Relaxed crystal structures

Cu2CoSnS4 (I-42m), relaxed in PBE:
{"group": "I-42m", "cell": {"a": 5.412, "c": 10.739}, "sites": [["Cu", "4d", 0, 0.5, 0.25], ["Co", "2a", 0, 0, 0], ["Sn", "2b", 0, 0, 0.5], ["S", "8i", 0.2303, 0.2303, 0.1313]]}

CoSnO3 (R-3), relaxed in PBE:
{"group": "R-3", "cell": {"a": 5.348, "c": 14.187}, "sites": [["Co", "6c", 0, 0, 0.3591], ["Sn", "6c", 0, 0, 0.1472], ["O", "18f", 0.3029, 0.0031, 0.2491]]}

CoSn(BO3)2 (R-3), relaxed in PBE:
{"group": "R-3", "cell": {"a": 4.77, "c": 15.115}, "sites": [["Co", "3a", 0, 0, 0], ["Sn", "3b", 0, 0, 0.5], ["B", "6c", 0, 0, 0.2485], ["O", "18f", 0.2896, -0.0018, 0.2486]]}

La2CoSnO6 (P21/c), relaxed in PBE:
{"group": "P2_1/n", "cell": {"a": 5.662, "b": 5.865, "c": 8.071, "beta": 89.6}, "sites": [["La", "4e", 0.9848, 0.0553, 0.2497], ["Co", "2c", 0, 0.5, 0], ["Sn", "2b", 0.5, 0, 0], ["O", "4e", 0.1008, 0.4666, 0.251], ["O", "4e", 0.6972, 0.2941, 0.0542], ["O", "4e", 0.703, 0.3001, 0.4486]]}

LiCo2SnO6 (C2/m), relaxed in PBE:
{"group": "C2/m", "cell": {"a": 5.141, "b": 8.863, "c": 5.292, "beta": 98.44}, "sites": [["Sn", "2a", 0, 0, 0], ["Co", "4g", 0, 0.3325, 0], ["Li", "2d", 0, 0.5, 0.5], ["O", "4i", 0.6671, 0, 0.194], ["O", "8j", 0.2123, 0.1762, 0.1867]]}

Co2SnO5(OH) (Cm), relaxed in PBE:
{"group": "Cm", "cell": {"a": 5.161, "b": 8.987, "c": 4.802, "beta": 101.99}, "sites": [["Sn", "2a", 0, 0, 0], ["Co", "4b", 0.0152, 0.3293, 0.0275], ["H", "2a", 0.4753, 0, 0.46], ["O", "2a", 0.4098, 0, 0.2438], ["O", "2a", 0.5999, 0, 0.8057], ["O", "4b", 0.872, 0.1759, 0.2214], ["O", "4b", 0.1565, 0.1796, 0.8235]]}

Ca2CoSnO6 (P21/c), relaxed in PBE:
{"group": "P2_1/n", "cell": {"a": 5.417, "b": 5.541, "c": 7.702, "beta": 89.46}, "sites": [["Ca", "4e", 0.9867, 0.0525, 0.2488], ["Co", "2c", 0, 0.5, 0], ["Sn", "2b", 0.5, 0, 0], ["O", "4e", 0.0928, 0.4717, 0.2379], ["O", "4e", 0.7146, 0.3057, 0.0474], ["O", "4e", 0.691, 0.2858, 0.4497]]}
